Relaxed surfaces of HfAlPt (F-43m)

Miller indices refer to the conventional cell with roughly a = 6.2 Å. A slab's termination, or an adsorbate's site, needn't be the most stable one. Unless it was free, the lattice is the bulk crystal's, which may come from another functional.

A (111) slab (4 Al, 4 Hf and 4 Pt atoms, net moment 3.4 μB), relaxed in r2SCAN with the first 6 atoms held:
12
Lattice="4.3779 0 0 -2.1889 3.7914 0 0 0 27.5108" pbc="T T F"
Al 2.189 1.264 11.075
Pt 0 0 11.968
Hf 0 2.528 12.862
Al 0 0 14.649
Pt 0 2.528 15.543
Hf 2.189 1.264 16.436
Al 0 2.528 7.775
Pt 2.189 1.264 8.412
Hf 0 0 9.311
Al 0 2.528 18.235
Pt 2.189 1.264 19.076
Hf 0 0 19.871

A (210) slab (16 Al, 16 Hf and 16 Pt atoms, net moment 0.2 μB), relaxed in r2SCAN:
48
Lattice="6.1913 0 0 0 13.8441 0 0 0 26.0753" pbc="T T F"
Pt 1.458 4.99 8.341
Pt 4.624 11.742 8.446
Al 2.059 7.425 8.557
Al 6.118 2.981 8.732
Hf 2.959 2.876 8.901
Al 3.081 9.786 8.909
Hf 0.036 9.632 8.978
Hf 4.897 0.569 9.078
Pt 1.49 0.73 9.582
Pt 4.487 7.701 9.637
Al 3.085 5.56 10.294
Hf 6.1 5.609 10.296
Al 0.035 12.365 10.366
Hf 3.003 12.422 10.379
Pt 4.59 3.453 10.874
Pt 1.468 10.374 11.016
Al 3.141 1.384 11.609
Hf 0.054 1.431 11.701
Hf 3.069 8.332 11.718
Al 6.163 8.32 11.69
Pt 1.517 6.227 12.302
Pt 4.674 13.182 12.304
Hf 3.069 4.142 12.964
Al 6.165 4.163 12.978
Al 3.069 11.066 13.097
Hf 6.165 11.086 13.111
Pt 1.579 2.046 13.772
Pt 4.613 9.001 13.773
Al 3.068 6.908 14.385
Hf 6.165 6.897 14.357
Hf 3.149 13.797 14.374
Al 0.046 0.001 14.466
Pt 4.563 4.855 15.06
Pt 1.494 11.776 15.202
Hf 6.099 2.806 15.696
Al 3.131 2.863 15.709
Hf 3.005 9.619 15.78
Al 6.18 9.668 15.781
Pt 1.391 7.527 16.439
Pt 4.585 0.654 16.493
Hf 1.801 0.815 16.998
Hf 3.131 5.596 17.097
Al 6.176 5.442 17.166
Hf 6.054 12.353 17.175
Al 3.023 12.247 17.343
Al 5.155 7.804 17.518
Pt 1.529 3.486 17.629
Pt 4.553 10.238 17.734

A (100) slab (8 Al, 8 Hf and 8 Pt atoms, net moment 2.1 μB), relaxed in r2SCAN with the first 12 atoms held:
24
Lattice="6.1913 0 0 0 6.1913 0 0 0 25.8347" pbc="T T F"
Al 0 0 10.596
Hf 3.096 0 10.596
Hf 0 3.096 10.596
Al 3.096 3.096 10.596
Pt 4.643 1.548 12.143
Pt 1.548 4.643 12.143
Hf 0 0 13.691
Al 3.096 0 13.691
Al 0 3.096 13.691
Hf 3.096 3.096 13.691
Pt 1.548 1.548 15.239
Pt 4.643 4.643 15.239
Al 3.627 0.531 7.69
Al 5.66 2.564 7.69
Hf 2.697 3.494 7.68
Hf 0.399 5.793 7.68
Pt 1.548 1.548 8.979
Pt 4.643 4.643 8.979
Hf 0.002 3.098 16.702
Hf 3.094 6.189 16.702
Al 6.19 0.002 16.776
Al 3.097 3.094 16.776
Pt 4.643 1.548 18.118
Pt 1.548 4.643 18.12

A (110) slab (5 Al, 5 Hf and 5 Pt atoms, net moment 1.8 μB), relaxed in r2SCAN:
15
Lattice="4.3779 0 0 0 6.1913 0 0 0 23.7558" pbc="T T F"
Hf 0 0.023 7.538
Pt 2.189 1.564 7.667
Al 0 2.912 7.706
Pt 0 4.702 9.638
Al 2.189 0.044 9.716
Hf 2.189 3.159 9.758
Pt 2.189 1.548 11.878
Al 0 3.074 11.878
Hf 0 6.17 11.878
Al 2.189 0.044 14.04
Hf 2.189 3.159 13.998
Pt 0 4.702 14.117
Al 0 2.912 16.049
Pt 2.189 1.564 16.089
Hf 0 0.023 16.218
